Crystal record: Zn2Ni3As (R-3m)

This crystal was derived from Mg2Ni3As (R-3m; itself a constructed crystal) by replacing Mg by Zn.

Method
Our DFT code relaxed the cell in r2SCAN, with our DFT code's soft PAW datasets, plane waves to 500 eV, Gaussian smearing of 0.1 eV. A copy was also relaxed with PBEsol (our DFT code).

Computing times, on virtual CPUs of a shared AMD EPYC server
Method | k-points | One run
r2SCAN (our DFT code) | 10×10×10 | 60 s on 1 CPU
PBEsol (our DFT code) | 10×10×10 | 42 s on 1 CPU
SCAN (VASP) | 10×10×10 | not given
mBEEF (VASP) | 10×10×10 | not given
HSE06 (our DFT code) | 8×8×8 | 33 s on 6 CPUs
PBEsol+DMFT (w2dynamics) | 12×12×12 | not given
One run is the wall time to compute the 6-atom cell from scratch, at fixed geometry with those k-points, plus any analysis of its bands, orbitals and charges, which differs between methods. DMFT's k-points and times are for primitive cells, which can have fewer atoms, and one run covers its bands and all the iterations of its loop.

A machine-learned potential finds that this structure, once disturbed, distorts and gains at least 9 meV per atom. The properties listed below are for a state with no moment on Ni. The plasma energy is the unscreened one, from the bands' slopes on the Fermi surface, which was sampled on a fine grid of its own, and not on the k-mesh. It is not the plasmon's energy, which is shifted by transitions between bands. Among metals that have been measured, Drude fits to optical data mostly come within 10% of such values for simple and noble metals. They are up to about 40% lower for transition metals and their compounds, and lower still for strongly correlated ones. The mean over directions is a root mean square, and can be far from the value in any one direction: here the values in the basal plane and along c differ by a factor of up to 1.9. The product ρλ of resistivity and mean free path follows from the Fermi surface alone, which was sampled on a fine grid of its own, and not on the k-mesh. It assumes one mean free path λ for all electrons, and gives neither ρ nor λ by itself. The smaller it is, the less resistivity a thin film's or wire's surfaces add. As a guide to real films it is rough: among metals that have been measured, fits to resistivity against thickness match it for some, and are larger for most, at times tenfold. The mean over directions is a harmonic one, and can be far from the value in any one direction: here the values in the basal plane and along c differ by a factor of up to 2.6.

Structure
The crystal is trigonal (R-3m). Its primitive cell in POSCAR format:
Zn2Ni3As
1.0
2.4765 1.4298 3.547
-2.4765 1.4298 3.547
0 -2.8596 3.547
Zn Ni As
2 3 1
Direct
0.3786 0.3786 0.3786
0.6214 0.6214 0.6214
0 0 0.5
0.5 0 0
0 0.5 0
0 0 0

Stability
At 0 K, PBEsol finds it unstable, with imaginary vibration at the zone centre (down to 83i cm⁻¹).

Properties
Method | Formation energy (eV/atom) | Volume per atom (Å³) | Drude plasma energy (mean over directions), in eV | Resistivity times mean free path, ρλ (mean over directions), in 10⁻¹⁶ Ω m²
r2SCAN | −0.163 | 12.56 | 4.67 | 10.7
PBEsol | −0.194 | 12.43 | 4.70 | 10.2

It has no band gap in r2SCAN, and the states at the Fermi level are mainly Ni d. It has none in HSE06 either. Dynamical mean-field theory (PBEsol+DMFT in w2dynamics; U = 8.5 eV and J = 0.93 eV on Ni d; a static U of 2 eV on As p) describes the paramagnet at 600 K. Such results depend on U and J, and some true Mott insulators stay metals. The paramagnet is a Fermi liquid. It has a mass enhancement of 1.3 and no large unscreened d moment.